Relaxed structures: Fm-3m TiN(100) on Pm-3m Ti3InN(100)

2 cells of TiN(100) on 1 of Ti3InN(100), with [010] along [010]; the film is strained by −1.3% and −1.3% in the plane and +0.7% along its normal. The learned potential PET-MAD placed the film on the substrate, for up to three pairs of terminations. DFT then relaxed up to 6 Å on each side of the interface, with the rest of the substrate held and the rest of the film rigid, and the same atoms of each slab alone.

The interface (3 In, 15 N and 21 Ti atoms), relaxed in r2SCAN+rVV10:
39
Lattice="4.1785 0 0 0 4.1785 0 0 0 38.4" pbc="T T F"
In 4.177 4.176 7.547
Ti 2.088 2.089 7.736
Ti 2.091 0.002 9.668
Ti 4.174 2.088 9.665
N 2.086 2.091 9.788
In 0.001 0.003 11.814
Ti 2.092 2.092 11.825
Ti 2.093 0.003 13.902
Ti 0.004 2.092 13.903
N 2.092 2.092 13.918
In 0.005 0.002 16.023
Ti 2.095 2.091 16.001
N 2.095 2.09 18.076
Ti 2.095 0.001 18.164
Ti 0.006 2.09 18.164
Ti 2.095 2.09 20.131
N 2.095 0.001 20.238
N 0.006 2.09 20.238
Ti 0.006 0.001 20.305
N 2.095 2.09 22.342
N 0.006 0.001 22.355
Ti 2.096 0.001 22.382
Ti 0.006 2.091 22.382
Ti 0.006 0.001 24.47
N 2.095 0.001 24.513
N 0.006 2.09 24.513
Ti 2.096 2.09 24.497
N 0.007 0 26.615
Ti 2.095 0.001 26.648
Ti 0.006 2.09 26.648
N 2.096 2.089 26.615
Ti 2.093 2.087 28.733
Ti 0.004 4.177 28.733
N 0.005 2.087 28.755
N 2.095 4.177 28.755
Ti 0.006 2.087 30.748
Ti 2.095 4.176 30.748
N 0.006 0 30.946
N 2.096 2.089 30.946

The strained slab of Fm-3m TiN(100) alone (12 N and 12 Ti atoms), relaxed in r2SCAN+rVV10:
24
Lattice="4.1785 0 0 0 4.1785 0 0 0 24" pbc="T T F"
N 2.099 0.001 6.64
N 0.01 2.091 6.64
Ti 0.01 0.002 6.812
Ti 2.099 2.091 6.812
N 0.01 0.002 8.791
N 2.099 2.091 8.791
Ti 2.099 0.002 8.861
Ti 0.01 2.091 8.861
Ti 0.01 0.002 10.911
Ti 2.099 2.091 10.911
N 2.099 0.002 10.974
N 0.01 2.092 10.974
N 0.011 0.002 13.048
N 2.1 2.091 13.048
Ti 2.099 0.003 13.082
Ti 0.01 2.092 13.082
Ti 0.008 0 15.167
N 2.099 0 15.188
N 0.009 2.089 15.188
Ti 2.097 2.089 15.167
Ti 0.01 2.089 17.182
Ti 2.099 4.178 17.182
N 0.01 0.002 17.38
N 2.099 2.091 17.38
